Relaxed structures: Fm-3m Cu(111) on P63mc CdS(11-20)

17 cells of Cu(111) on 2 of CdS(11-20), with [2-31] along [0001]; the film is strained by +3.6% and +0.0% in the plane and −1.1% along its normal. The learned potential PET-MAD placed the film on the substrate, for up to three pairs of terminations. DFT then relaxed up to 6 Å on each side of the interface, with the rest of the substrate held and the rest of the film rigid, and the same atoms of each slab alone.

The interface (Cd36Cu102S36), relaxed in r2SCAN+rVV10:
174
Lattice="6.7608 0 0 0 14.3734 0 0 0 43.2" pbc="T T F"
S 0.743 2.268 7.197
S 4.123 4.918 7.201
S 0.743 9.455 7.197
S 4.123 12.104 7.201
Cd 3.047 2.802 7.815
Cd 6.428 4.382 7.815
Cd 3.047 9.989 7.815
Cd 6.428 11.569 7.815
Cd 6.753 1.165 9.318
Cd 3.371 6.02 9.322
Cd 6.753 8.352 9.318
Cd 3.371 13.207 9.322
S 4.187 1.238 9.418
S 0.806 5.948 9.418
S 4.187 8.425 9.418
S 0.806 13.135 9.418
S 0.809 2.373 11.44
S 4.19 4.813 11.441
S 0.809 9.56 11.44
S 4.19 11.999 11.441
Cd 3.357 2.417 11.511
Cd 6.738 4.767 11.511
Cd 3.357 9.604 11.511
Cd 6.738 11.954 11.511
Cd 0.003 1.198 13.537
S 4.223 1.198 13.537
S 0.842 5.989 13.537
Cd 3.383 5.989 13.537
Cd 0.003 8.384 13.537
S 4.223 8.384 13.537
S 0.842 13.176 13.537
Cd 3.383 13.176 13.537
S 0.842 2.396 15.612
Cd 3.383 2.396 15.612
Cd 0.003 4.791 15.612
S 4.223 4.791 15.612
S 0.842 9.582 15.612
Cd 3.383 9.582 15.612
Cd 0.003 11.978 15.612
S 4.223 11.978 15.612
Cd 0.003 1.198 17.686
S 4.223 1.198 17.686
S 0.842 5.989 17.686
Cd 3.383 5.989 17.686
Cd 0.003 8.384 17.686
S 4.223 8.384 17.686
S 0.842 13.176 17.686
Cd 3.383 13.176 17.686
Cd 0.01 4.74 19.721
S 4.244 4.737 19.733
Cd 3.286 9.602 19.687
Cd 6.664 12.018 19.715
S 0.854 2.373 19.775
Cd 3.379 2.367 19.758
S 0.764 9.64 19.758
S 4.141 11.973 19.789
S 0.945 6.131 21.622
S 4.318 1.046 21.709
S 4.149 8.303 21.677
Cd 6.676 8.446 21.82
S 0.75 13.238 21.763
Cd 3.481 5.861 21.86
Cd 3.29 13.089 21.914
Cd 0.098 1.317 21.973
Cd 3.765 2.074 23.875
S 1.083 2.627 23.908
Cd 0.393 5.28 23.857
Cd 3.22 9 23.851
Cd 6.631 12.279 23.865
S 4.421 4.801 23.982
S 3.613 11.72 24.038
S 0.306 9.557 24.081
Cu 5.969 8.436 25.85
Cu 0.38 1.669 25.889
Cu 3.13 5.102 25.901
Cu 5.553 5.913 25.921
Cu 2.043 11.921 25.866
Cu 4.507 12.722 25.899
Cu 2.444 0.025 25.992
Cu 4.787 0.832 26.016
Cu 5.116 3.341 25.954
Cu 1.197 6.716 25.983
Cu 3.599 7.603 26.034
Cu 1.657 9.223 25.972
Cu 4.051 10.166 26.017
Cu 2.743 2.493 26.139
Cu 0.794 4.167 26.097
Cu 6.474 10.97 26.057
Cu 0.073 13.569 26.071
Cu 6.483 7.086 27.947
Cu 0.973 0.364 27.998
Cu 5.747 2.029 27.976
Cu 3.721 3.722 28.013
Cu 6.085 4.539 28.007
Cu 1.775 5.383 27.997
Cu 4.135 6.226 27.992
Cu 2.13 7.915 28.018
Cu 4.567 8.784 27.978
Cu 0.182 9.585 27.998
Cu 2.546 10.471 27.972
Cu 4.961 11.316 28.004
Cu 0.629 12.136 28.002
Cu 2.986 12.991 27.965
Cu 5.34 13.838 28.008
Cu 3.359 1.14 28.059
Cu 1.336 2.853 28.068
Cu 6.274 0.656 30.014
Cu 4.292 2.344 30.021
Cu 6.664 3.193 30.046
Cu 2.291 4.042 30.046
Cu 4.678 4.883 30.037
Cu 0.306 5.73 29.998
Cu 2.694 6.569 30.024
Cu 5.072 7.418 30.016
Cu 0.696 8.246 30.024
Cu 3.101 9.105 30.011
Cu 5.485 9.946 30.024
Cu 1.111 10.783 30.033
Cu 3.494 11.639 30.018
Cu 5.899 12.483 30.019
Cu 1.508 13.336 30.007
Cu 3.898 14.164 30.04
Cu 1.904 1.496 30.055
Cu 2.45 0.135 32.052
Cu 4.836 0.981 32.052
Cu 0.461 1.826 32.052
Cu 2.847 2.672 32.052
Cu 5.233 3.517 32.052
Cu 0.859 4.363 32.052
Cu 3.245 5.208 32.052
Cu 5.631 6.054 32.052
Cu 1.256 6.899 32.052
Cu 3.643 7.745 32.052
Cu 6.029 8.59 32.052
Cu 1.654 9.436 32.052
Cu 4.04 10.281 32.052
Cu 6.426 11.127 32.052
Cu 2.052 11.972 32.052
Cu 4.438 12.818 32.052
Cu 0.063 13.663 32.052
Cu 0.998 0.444 34.061
Cu 3.384 1.29 34.061
Cu 5.77 2.135 34.061
Cu 1.396 2.981 34.061
Cu 3.782 3.826 34.061
Cu 6.168 4.672 34.061
Cu 1.793 5.517 34.061
Cu 4.179 6.363 34.061
Cu 6.566 7.208 34.061
Cu 2.191 8.054 34.061
Cu 4.577 8.899 34.061
Cu 0.203 9.745 34.061
Cu 2.589 10.59 34.061
Cu 4.975 11.436 34.061
Cu 0.6 12.281 34.061
Cu 2.986 13.127 34.061
Cu 5.372 13.972 34.061
Cu 6.307 0.755 36.058
Cu 1.932 1.601 36.058
Cu 4.318 2.446 36.058
Cu 6.704 3.292 36.058
Cu 2.33 4.137 36.058
Cu 4.716 4.983 36.058
Cu 0.341 5.828 36.058
Cu 2.727 6.674 36.058
Cu 5.113 7.519 36.058
Cu 0.739 8.365 36.058
Cu 3.125 9.21 36.058
Cu 5.511 10.056 36.058
Cu 1.137 10.901 36.058
Cu 3.523 11.747 36.058
Cu 5.909 12.592 36.058
Cu 1.534 13.438 36.058
Cu 3.92 14.283 36.058

The strained slab of Fm-3m Cu(111) alone (Cu102), relaxed in r2SCAN+rVV10:
102
Lattice="6.7608 0 0 0 14.3734 0 0 0 23.04" pbc="T T F"
Cu 4.793 0.838 6.509
Cu 0.418 1.683 6.51
Cu 2.803 2.529 6.508
Cu 5.189 3.376 6.509
Cu 0.814 4.218 6.508
Cu 3.2 5.066 6.509
Cu 5.588 5.912 6.508
Cu 1.214 6.756 6.51
Cu 3.6 7.603 6.508
Cu 5.988 8.449 6.509
Cu 1.615 9.294 6.51
Cu 4 10.141 6.508
Cu 6.388 10.983 6.509
Cu 2.012 11.83 6.507
Cu 4.399 12.675 6.509
Cu 0.024 13.518 6.508
Cu 2.409 14.366 6.509
Cu 0.966 0.317 8.508
Cu 3.352 1.162 8.509
Cu 5.735 2.009 8.508
Cu 1.36 2.851 8.509
Cu 3.744 3.698 8.508
Cu 6.13 4.544 8.509
Cu 1.753 5.387 8.509
Cu 4.14 6.234 8.509
Cu 6.527 7.08 8.509
Cu 2.153 7.923 8.509
Cu 4.538 8.773 8.508
Cu 0.166 9.615 8.51
Cu 2.553 10.463 8.509
Cu 4.94 11.309 8.509
Cu 0.566 12.153 8.51
Cu 2.954 13 8.508
Cu 5.342 13.845 8.509
Cu 6.278 0.642 10.517
Cu 1.904 1.486 10.518
Cu 4.29 2.333 10.518
Cu 6.675 3.179 10.518
Cu 2.3 4.022 10.518
Cu 4.686 4.869 10.519
Cu 0.31 5.714 10.519
Cu 2.695 6.559 10.519
Cu 5.081 7.406 10.518
Cu 0.707 8.249 10.519
Cu 3.093 9.096 10.518
Cu 5.479 9.942 10.518
Cu 1.105 10.786 10.519
Cu 3.492 11.632 10.518
Cu 5.879 12.478 10.518
Cu 1.505 13.324 10.518
Cu 3.892 14.168 10.518
Cu 2.444 0.12 12.527
Cu 4.83 0.965 12.527
Cu 0.455 1.81 12.527
Cu 2.841 2.656 12.527
Cu 5.228 3.502 12.527
Cu 0.853 4.347 12.527
Cu 3.239 5.192 12.527
Cu 5.625 6.038 12.527
Cu 1.251 6.883 12.527
Cu 3.637 7.729 12.527
Cu 6.023 8.574 12.527
Cu 1.648 9.42 12.527
Cu 4.034 10.265 12.527
Cu 6.421 11.111 12.527
Cu 2.046 11.956 12.527
Cu 4.432 12.802 12.527
Cu 0.058 13.647 12.527
Cu 0.992 0.428 14.536
Cu 3.378 1.274 14.536
Cu 5.764 2.119 14.536
Cu 1.39 2.965 14.536
Cu 3.776 3.811 14.536
Cu 6.162 4.656 14.536
Cu 1.788 5.502 14.536
Cu 4.174 6.347 14.536
Cu 6.56 7.192 14.536
Cu 2.185 8.038 14.536
Cu 4.571 8.883 14.536
Cu 0.197 9.729 14.536
Cu 2.583 10.574 14.536
Cu 4.969 11.42 14.536
Cu 0.594 12.265 14.536
Cu 2.981 13.111 14.536
Cu 5.367 13.956 14.536
Cu 6.301 0.74 16.533
Cu 1.926 1.585 16.533
Cu 4.312 2.43 16.533
Cu 6.698 3.276 16.533
Cu 2.324 4.122 16.533
Cu 4.71 4.967 16.533
Cu 0.335 5.812 16.533
Cu 2.721 6.658 16.533
Cu 5.108 7.503 16.533
Cu 0.733 8.349 16.533
Cu 3.119 9.194 16.533
Cu 5.505 10.04 16.533
Cu 1.131 10.885 16.533
Cu 3.517 11.731 16.533
Cu 5.903 12.576 16.533
Cu 1.528 13.422 16.533
Cu 3.915 14.267 16.533
